Relaxed structures from a DFT study of antisite disorder in TaSi2 (P6222); long-range order parameter 0.76, where 1 is ordered and 0 random

They can include metastable forms, forms that only their symmetry keeps from distorting, and reference structures, such as a clean host or a free molecule. Many lattices were held, and may come from another functional. Learned potentials proposed many of the starting structures, and made any amorphous part.

A periodic cell (126 Si and 63 Ta atoms), relaxed in PBEsol with the lattice free:
189
Lattice="-11.9816 4.1756 -0.0122 2.3691 4.135 -13.3391 -7.1446 -12.3793 -6.6681" pbc="T T T"
Si -13.079 -4.773 -18.918
Si -15.503 -3.211 -18.908
Ta -5.996 -6.136 -18.847
Si -10.336 -5.79 -18.793
Si -8.161 -4.625 -18.848
Si -11.896 -5.496 -16.71
Ta -9.545 -4.139 -16.696
Ta -14.326 -4.012 -16.669
Si -11.93 -2.737 -16.691
Si -2.386 -2.673 -16.651
Ta -14.385 -1.256 -16.659
Si -4.811 -1.244 -16.653
Ta -7.157 -8.27 -16.593
Si -9.595 -6.916 -16.627
Si -4.738 -6.924 -16.62
Si -7.158 -5.409 -16.617
Ta -4.82 -4.014 -16.599
Si -9.457 -1.289 -16.621
Ta -11.89 0.064 -16.628
Si -7.165 -2.586 -16.542
Si -8.185 1.737 -14.709
Ta -13.15 -6.16 -14.556
Si -5.737 0.567 -14.567
Si -3.301 -3.556 -14.475
Si -13.052 -3.423 -14.514
Ta -10.69 -2.036 -14.519
Si -13.061 -0.594 -14.454
Si -6.048 3.391 -14.524
Si -5.91 -7.618 -14.403
Si -10.721 -7.51 -14.416
Ta -8.336 -6.184 -14.42
Si -10.818 -4.768 -14.402
Si -6.024 -4.842 -14.418
Si -15.526 -4.737 -14.438
Si -8.373 -3.489 -14.39
Si -5.526 -2.32 -14.369
Si -3.544 -0.604 -14.415
Si -10.67 0.696 -14.425
Si -1.135 0.712 -14.401
Ta -3.623 2.093 -14.416
Ta -13.116 2.179 -14.447
Ta 1.125 2.225 -14.368
Si -10.719 3.637 -14.432
Si -8.449 -8.907 -14.33
Ta -3.611 -6.185 -14.341
Ta -7.859 -0.917 -14.323
Ta -8.189 3.637 -12.908
Si -8.82 6.235 -12.613
Ta -13.161 -2.004 -12.351
Si -5.632 4.648 -12.396
Ta -15.588 -6.186 -12.255
Si -13.14 0.703 -12.262
Si -8.403 0.951 -12.282
Ta -5.958 1.94 -12.271
Si -5.933 -8.903 -12.198
Si -8.514 -7.655 -12.17
Si -13.176 -7.474 -12.179
Ta -5.946 -6.197 -12.204
Ta -13.181 -4.798 -12.208
Si -8.31 -4.828 -12.194
Si -3.523 -4.745 -12.226
Si -15.581 -3.478 -12.195
Si -10.781 -3.406 -12.244
Ta -3.606 -2.077 -12.238
Si -6.028 -0.779 -12.221
Ta -10.568 -0.61 -12.163
Si -1.185 -0.638 -12.188
Si -3.619 0.641 -12.216
Ta -1.217 2.106 -12.184
Ta -10.83 2.192 -12.238
Si -3.532 3.419 -12.161
Si 1.126 3.563 -12.164
Si -10.938 4.796 -12.213
Si -1.25 4.803 -12.169
Ta -10.729 -6.18 -12.147
Si -6.011 -3.479 -12.147
Ta -8.342 -2.162 -12.026
Ta -7.204 5.67 -10.702
Si -14.406 -1.378 -10.223
Si -7.233 2.995 -10.212
Si -4.88 1.281 -10.093
Si -7.081 -11.025 -9.987
Si -9.657 -9.554 -10.049
Si -4.785 -6.899 -10.033
Si -14.312 -6.816 -10.005
Si -7.137 -5.457 -9.985
Si -16.796 -5.445 -9.981
Ta -9.49 -4.156 -9.972
Ta -4.744 -4.139 -9.993
Si -2.35 -2.786 -9.977
Ta -11.966 -2.655 -10.019
Si -4.8 -1.307 -9.991
Ta -7.205 0.008 -10.023
Ta -11.993 0.094 -9.951
Si 0.013 1.346 -9.958
Si -9.59 1.371 -10.036
Si -2.403 2.806 -9.955
Si -11.978 2.878 -9.98
Ta -4.773 4.11 -9.982
Ta -9.612 4.181 -10.036
Si -9.496 6.933 -10.007
Ta -7.175 -8.264 -9.934
Ta -11.961 -8.176 -9.88
Si -9.566 -6.937 -9.94
Si -11.92 -5.392 -9.937
Si -7.122 -2.818 -9.885
Si -9.59 -1.365 -9.868
Ta -2.419 0.04 -9.938
Ta -14.398 -4.05 -9.831
Si -3.856 1.989 -8.085
Si -15.608 -2.53 -7.951
Si -8.26 4.89 -7.964
Ta -13.621 -0.745 -7.937
Si -6.491 -10.052 -7.781
Si -8.618 -8.803 -7.759
Si -15.47 -7.597 -7.78
Si -5.964 -7.568 -7.757
Ta -13.14 -6.158 -7.753
Ta -8.314 -6.16 -7.751
Si -15.7 -4.961 -7.757
Si -10.786 -4.715 -7.771
Si -3.602 -3.205 -7.79
Si -3.633 -0.66 -7.769
Si -8.413 -0.606 -7.794
Si -10.733 0.735 -7.77
Si -6.021 0.667 -7.842
Ta -8.322 2.101 -7.816
Si -6.036 3.552 -7.754
Ta -10.764 6.225 -7.761
Ta -10.846 -10.246 -7.688
Si -13.266 -8.911 -7.721
Si -10.748 -7.51 -7.723
Si -5.981 -4.737 -7.733
Si -12.994 -3.431 -7.666
Si -8.311 -3.432 -7.745
Ta -5.989 -1.996 -7.738
Si -1.057 0.644 -7.745
Ta -13.116 2.14 -7.732
Si -10.706 3.45 -7.743
Ta -10.729 -1.985 -7.647
Ta -3.691 -5.019 -5.949
Ta -4.033 3.126 -5.787
Si -5.994 -8.963 -5.565
Ta -15.429 -6.19 -5.58
Si -8.295 -4.717 -5.583
Si -10.804 -3.447 -5.559
Ta -8.357 -1.987 -5.579
Si -1.291 -0.557 -5.564
Si -13.489 0.597 -5.626
Si -8.61 0.68 -5.598
Si -6.375 1.929 -5.639
Si -11.409 1.954 -5.621
Si -8.337 3.555 -5.612
Si -10.813 4.789 -5.554
Si -13.122 -7.456 -5.524
Si -8.4 -7.524 -5.506
Ta -6.085 -6.22 -5.499
Ta -10.714 -6.127 -5.536
Si -13.049 -4.756 -5.515
Si -15.548 -3.465 -5.5
Si -5.981 -3.458 -5.521
Ta -3.623 -1.977 -5.464
Si -5.957 -0.655 -5.517
Si -10.758 -0.575 -5.522
Si -3.509 0.68 -5.509
Ta -1.151 2.053 -5.486
Ta -13.09 -2.047 -5.43
Si -14.546 -1.252 -3.463
Si -12.191 -0.415 -3.493
Si -9.544 1.656 -3.541
Ta -9.494 -4.014 -3.425
Si -7.123 -2.705 -3.373
Si -9.559 -1.293 -3.399
Ta -7.218 0.111 -3.364
Si -4.8 1.513 -3.389
Ta -4.767 -4.058 -3.275
Si -11.936 -2.905 -3.307
Si -2.377 -2.777 -3.277
Si -4.798 -1.214 -3.267
Si -7.168 2.848 -3.318
Si -11.902 2.91 -3.347
Ta -9.54 4.241 -3.335
Ta -2.357 0.01 -3.245
Si -11.072 0.879 -1.76
Si -3.685 -0.584 -1.056
Ta -8.537 2.042 -1.13
Si -10.801 3.687 -1.099
Si -1.262 0.719 -1.026
Si -6.08 0.755 -1.032

A periodic cell (126 Si and 63 Ta atoms), relaxed in PBEsol with the lattice free:
189
Lattice="-2.4259 4.2012 13.3758 11.9618 -4.1019 6.6262 7.1955 12.4244 0.0416" pbc="T T T"
Si 1.124 0.764 1.13
Si 5.958 8.995 1.146
Ta 3.538 2.103 1.176
Si 3.59 4.886 1.21
Ta 5.992 6.109 1.241
Ta 8.364 10.466 1.155
Si 9.649 6.897 3.247
Si 4.822 -1.317 3.301
Ta 7.15 0.046 3.307
Si 7.249 2.746 3.265
Si 2.407 2.888 3.348
Si 9.629 9.712 3.318
Ta 2.345 0.054 3.364
Si 4.751 1.352 3.364
Si -0.061 1.451 3.354
Ta 4.797 4.152 3.412
Si 2.407 5.488 3.355
Si 4.89 6.898 3.413
Ta 7.23 8.348 3.383
Ta 11.948 8.289 3.444
Si 7.149 11.114 3.435
Ta 4.772 9.627 3.47
Ta 7.434 5.48 3.843
Si 10.781 -0.474 5.451
Si 8.403 0.835 5.466
Si 8.364 3.567 5.467
Si 1.24 4.878 5.518
Si 10.889 4.853 5.515
Ta 13.115 6.292 5.548
Si 5.875 7.696 5.545
Ta 8.4 -1.911 5.646
Si 5.931 -0.582 5.553
Si 3.646 0.725 5.556
Ta 1.281 2.085 5.581
Ta 5.964 2.145 5.554
Ta 10.77 2.227 5.629
Si 3.511 3.55 5.587
Si 13.035 3.639 5.594
Ta 3.53 6.252 5.56
Si 10.789 7.77 5.632
Ta 15.487 7.848 5.621
Si 8.442 9.12 5.564
Si 13.157 9.117 5.597
Ta 10.763 10.437 5.603
Si 8.305 11.832 5.625
Si 5.839 4.828 5.714
Si 3.439 9.029 5.695
Si 5.979 13.238 5.661
Si 8.629 6.602 5.772
Ta 5.939 10.464 5.812
Ta 10.798 -1.923 7.654
Si 13.234 -0.534 7.707
Si 5.922 0.739 7.73
Ta 8.361 2.209 7.709
Si 15.63 3.384 7.712
Ta 1.18 6.335 7.723
Si 8.419 -0.496 7.769
Si 10.677 0.766 7.765
Ta 3.554 2.143 7.784
Ta 13.2 2.182 7.785
Si 5.997 3.528 7.791
Si 1.162 3.601 7.787
Si 10.833 3.58 7.786
Si 3.493 4.884 7.789
Si 8.3 4.913 7.758
Si 13.126 4.894 7.783
Ta 10.735 6.287 7.753
Ta 15.545 6.265 7.813
Si 3.572 7.624 7.759
Si 13.278 7.718 7.769
Si 17.957 7.692 7.803
Si 5.991 8.924 7.839
Si 10.728 9.029 7.816
Ta 8.412 10.413 7.837
Ta 13.158 10.452 7.836
Si 10.854 11.837 7.806
Si 8.404 13.151 7.847
Ta 5.91 6.311 7.859
Si 8.384 7.729 7.859
Si 15.554 9.134 7.929
Si 4.134 10.688 7.88
Si 6.235 11.928 7.9
Ta 6.064 14.518 8.023
Ta 12.01 0.135 9.892
Ta 9.53 4.165 9.941
Si 11.944 5.54 9.944
Ta 9.504 -1.438 10.033
Ta 7.145 0.093 9.956
Si 9.575 1.341 9.964
Si 4.826 1.406 10.024
Si 2.44 2.789 10.027
Si 7.127 2.79 9.969
Si 11.965 2.889 9.967
Ta 4.711 4.221 10.004
Ta 14.322 4.201 10.004
Si 2.209 5.445 9.983
Si 7.165 5.483 9.975
Si 9.567 6.994 9.965
Si 14.351 7.006 10.016
Ta 7.144 8.312 10.046
Ta 11.977 8.342 9.996
Si 9.62 9.648 10.016
Ta 9.639 12.471 10.002
Si -0.033 3.556 10.055
Si 4.744 6.935 10.112
Ta 16.744 8.273 10.081
Si 14.334 9.658 10.074
Si 7.172 11.042 10.052
Si 11.986 11.154 10.056
Ta 4.862 12.441 10.089
Si 7.228 13.532 10.145
Si 4.895 9.761 10.161
Si 2.6 8.049 10.436
Si 8.293 3.361 12.132
Si 10.781 4.808 12.076
Ta 8.378 6.249 12.148
Si 8.432 11.647 12.099
Si 8.515 0.637 12.161
Ta 10.765 2.174 12.193
Si 5.217 2.416 12.24
Si 13.076 3.568 12.166
Si 3.177 3.798 12.19
Si 6.173 4.735 12.163
Si 1.002 5.026 12.19
Ta 13.038 6.291 12.185
Si 10.683 7.708 12.151
Si 3.578 9.313 12.238
Ta 8.292 14.599 12.248
Ta 10.919 -0.608 12.27
Si -1.268 3.65 12.277
Si 15.424 7.593 12.287
Si 6.066 7.72 12.306
Si 8.462 8.964 12.254
Si 13.159 9.033 12.256
Ta 10.812 10.422 12.26
Ta 2.869 11.823 12.28
Si 13.134 11.873 12.257
Si 10.561 13.079 12.335
Si 4.037 6.126 12.366
Si 1.153 7.768 12.399
Ta 6.107 10.356 12.394
Ta 15.452 10.351 12.375
Si 5.945 13.166 12.36
Si 10.957 6.149 14.066
Si 8.258 4.737 14.185
Si 6.042 0.839 14.289
Ta 3.492 2.252 14.271
Si 8.526 -0.565 14.405
Si 10.826 3.562 14.386
Si 13.481 4.917 14.45
Ta 5.875 6.16 14.351
Si 13.16 7.747 14.443
Ta 8.018 12.52 14.414
Si 10.864 0.845 14.516
Ta 8.435 2.171 14.517
Si 6.023 3.441 14.511
Si 1.14 3.493 14.512
Si 3.396 4.929 14.512
Si 3.495 7.608 14.491
Si 10.76 9.01 14.51
Si 8.051 9.875 14.486
Ta 13.2 10.439 14.478
Si 5.625 11.789 14.476
Si 8.507 7.114 14.621
Si 5.723 8.85 14.597
Si 15.505 9.064 14.587
Si 10.786 11.933 14.592
Ta 14.391 6.452 16.391
Si 11.856 5.569 16.477
Si 9.679 3.649 16.584
Ta 7.607 5.172 16.604
Ta 7.296 8.316 16.603
Ta 14.441 12.478 16.59
Ta 11.934 13.835 16.623
Si 9.669 1.201 16.696
Si 7.009 2.671 16.678
Si 12.092 3.066 16.665
Si 14.412 9.509 16.71
Si 9.578 9.733 16.663
Si 12.007 11.132 16.706
Si 16.684 11.094 16.726
Si 9.684 6.887 16.802
Ta 11.975 8.335 16.76
Si 12.678 6.369 18.695
Ta 10.702 2.319 18.848
Si 13.043 9.485 18.798
Si 8.331 0.811 18.871
Si 10.633 4.987 18.904
Ta 15.551 10.533 18.941

A periodic cell (126 Si and 63 Ta atoms), relaxed in PBEsol with the lattice free:
189
Lattice="-4.7618 0.035 13.2829 11.9674 -4.1433 6.6535 7.1613 12.438 0.0404" pbc="T T T"
Si 5.884 9.019 1.033
Si 1.103 0.678 1.121
Ta 3.535 2.107 1.101
Si 3.523 4.813 1.093
Si 7.134 2.842 3.229
Ta 7.207 8.407 3.179
Si 4.731 -0.993 3.315
Ta 2.369 0.131 3.326
Si 0.013 1.393 3.344
Si 4.757 1.483 3.292
Si 2.38 2.898 3.312
Ta 4.796 4.192 3.288
Si 9.274 4.64 3.265
Si 2.408 5.496 3.316
Si 4.734 7.101 3.278
Si 9.698 7.206 3.283
Si 4.773 9.782 3.307
Si 7.164 11.2 3.344
Si 6.979 5.694 3.372
Si 9.468 9.867 3.355
Si 11.893 9.03 3.499
Ta 10.694 4.376 5.373
Ta 8.345 -2.111 5.54
Si 1.195 -0.643 5.525
Si 5.925 -0.625 5.495
Si -0.966 0.612 5.524
Si 3.625 0.703 5.526
Ta 1.211 2.124 5.527
Ta 5.956 2.122 5.532
Si 3.544 3.529 5.516
Si 6.038 4.83 5.544
Ta 8.471 6.151 5.467
Ta 3.596 6.25 5.489
Si 10.845 7.489 5.49
Ta 6.128 7.559 5.484
Si 13.196 8.888 5.524
Si 3.706 8.974 5.526
Si 8.441 8.966 5.504
Ta 10.756 10.406 5.543
Si 8.233 0.664 5.56
Si 13.328 3.532 5.598
Si 1.27 4.844 5.563
Ta 13.259 6.216 5.583
Si 15.676 7.537 5.645
Ta 6 10.417 5.589
Si 8.3 3.428 5.7
Ta 10.573 -0.394 5.75
Si 11.316 1.99 5.877
Ta 5.974 -2.082 7.673
Si 8.501 -0.796 7.724
Si 3.594 -0.683 7.733
Si 5.707 0.596 7.685
Si 1.148 0.697 7.722
Si 7.814 1.917 7.662
Ta -1.224 2.102 7.663
Ta 3.551 2.098 7.727
Si 5.9 3.536 7.73
Si 12.871 4.725 7.734
Si 3.528 4.826 7.735
Ta 1.217 6.235 7.747
Si 3.675 7.633 7.719
Si 8.359 7.622 7.688
Si 10.679 8.927 7.742
Si 5.9 8.956 7.726
Si 13.102 -0.623 7.778
Ta 13.19 2.095 7.802
Si 1.247 3.501 7.757
Si 15.574 3.482 7.753
Si 15.044 5.986 7.75
Ta 5.957 6.181 7.808
Ta 10.724 6.233 7.784
Si 17.963 7.64 7.823
Si 13.124 7.666 7.778
Ta 3.588 10.367 7.796
Ta 8.366 10.377 7.755
Si 6.013 11.82 7.802
Ta 10.773 -2.083 7.871
Si 10.693 3.454 7.887
Si 8.331 4.902 7.885
Si 15.473 8.941 7.863
Si 10.75 0.801 7.967
Ta 7.249 0.172 9.717
Ta 2.372 0.046 9.918
Si -0.044 1.367 9.888
Si 9.531 1.572 9.937
Si 7.258 2.956 9.936
Ta 4.792 4.155 9.946
Ta 14.356 4.269 9.932
Si 2.404 5.445 9.93
Ta 2.405 8.28 9.933
Ta 7.166 8.348 9.867
Si 4.759 11.815 9.946
Si 7.204 -2.583 10.005
Si 4.861 -1.25 9.95
Si 9.545 -1.242 9.996
Ta 12 0.065 10.044
Si 4.78 1.385 9.95
Si 2.459 2.862 10.037
Si 12.015 2.901 10.023
Ta 0.017 4.158 9.95
Si 11.972 5.559 9.974
Si 4.785 6.942 9.981
Si 9.527 7.047 10.01
Si 14.426 7.078 9.972
Ta 11.984 8.352 9.966
Si 4.781 9.391 9.974
Si 9.589 9.699 9.983
Si 7.266 11.074 9.997
Ta 9.571 4.291 10.098
Si 7.153 5.65 10.095
Ta 16.743 8.406 10.098
Ta 3.655 -2.024 12.145
Si -1.255 0.715 12.119
Si 8.48 0.728 12.087
Ta 6.119 2.029 12.096
Ta 1.125 2.053 12.102
Si 1.309 4.818 12.132
Ta 3.554 6.192 12.11
Si 1.199 7.666 12.133
Ta 5.945 10.409 12.108
Si 8.808 -2.345 12.235
Ta 6.515 -0.992 12.185
Si 1.186 -0.742 12.155
Si 10.753 -0.575 12.196
Si 3.775 0.627 12.153
Ta 10.789 2.096 12.201
Si 8.331 3.427 12.232
Si -1.193 3.507 12.167
Si 13.219 3.498 12.186
Si 11.034 4.734 12.158
Si 8.788 5.932 12.231
Ta 13.215 6.252 12.181
Ta 6.252 7.254 12.247
Si 3.8 8.872 12.216
Si 3.573 11.871 12.196
Si 5.875 4.627 12.262
Si 15.514 7.603 12.253
Si 10.985 7.705 12.263
Ta 8.558 8.646 12.296
Si 13.167 8.933 12.37
Ta 3.58 3.215 12.692
Si 1.01 0.686 14.322
Si 1.26 3.512 14.302
Ta 10.695 6.066 14.314
Si 3.602 7.584 14.292
Si -1.196 -0.656 14.354
Si 8.334 -0.717 14.363
Si 6.018 0.546 14.371
Si 10.716 0.671 14.41
Ta 8.379 2.059 14.422
Si 10.84 3.432 14.423
Si 13.121 4.801 14.386
Si 3.309 4.992 14.448
Ta 1.123 6.307 14.355
Ta 3.549 10.44 14.38
Si 8.472 -3.481 14.54
Si 3.605 -0.924 14.48
Si 8.21 4.752 14.459
Si 13.008 7.578 14.513
Ta 5.96 8.858 14.545
Ta 8.297 10.472 14.509
Si 5.797 3.221 14.557
Ta 5.787 5.877 14.567
Si 8.088 7.431 14.596
Ta 5.984 -2.119 14.651
Si 3.801 1.595 14.684
Ta 10.575 8.7 14.73
Ta 2.343 0.203 16.527
Si 9.598 -1.294 16.616
Ta 7.266 0.082 16.613
Si 9.62 1.33 16.613
Si 12.008 2.834 16.614
Ta 9.626 4.137 16.596
Si 12.011 5.453 16.563
Si 14.247 6.933 16.591
Si 9.668 6.971 16.606
Si 7.302 -2.742 16.734
Si 4.781 -0.766 16.685
Si 7.283 2.84 16.693
Si 7.264 5.497 16.674
Si 9.499 9.896 16.698
Si 11.922 9.135 16.851
Ta 4.869 2.02 17.124
Si 8.587 0.631 18.829
Ta 10.822 2.122 18.825
Si 10.918 4.898 18.786
Ta 13.224 6.281 18.802
Si 6.068 -3.355 18.876
Ta 8.41 -1.998 18.886
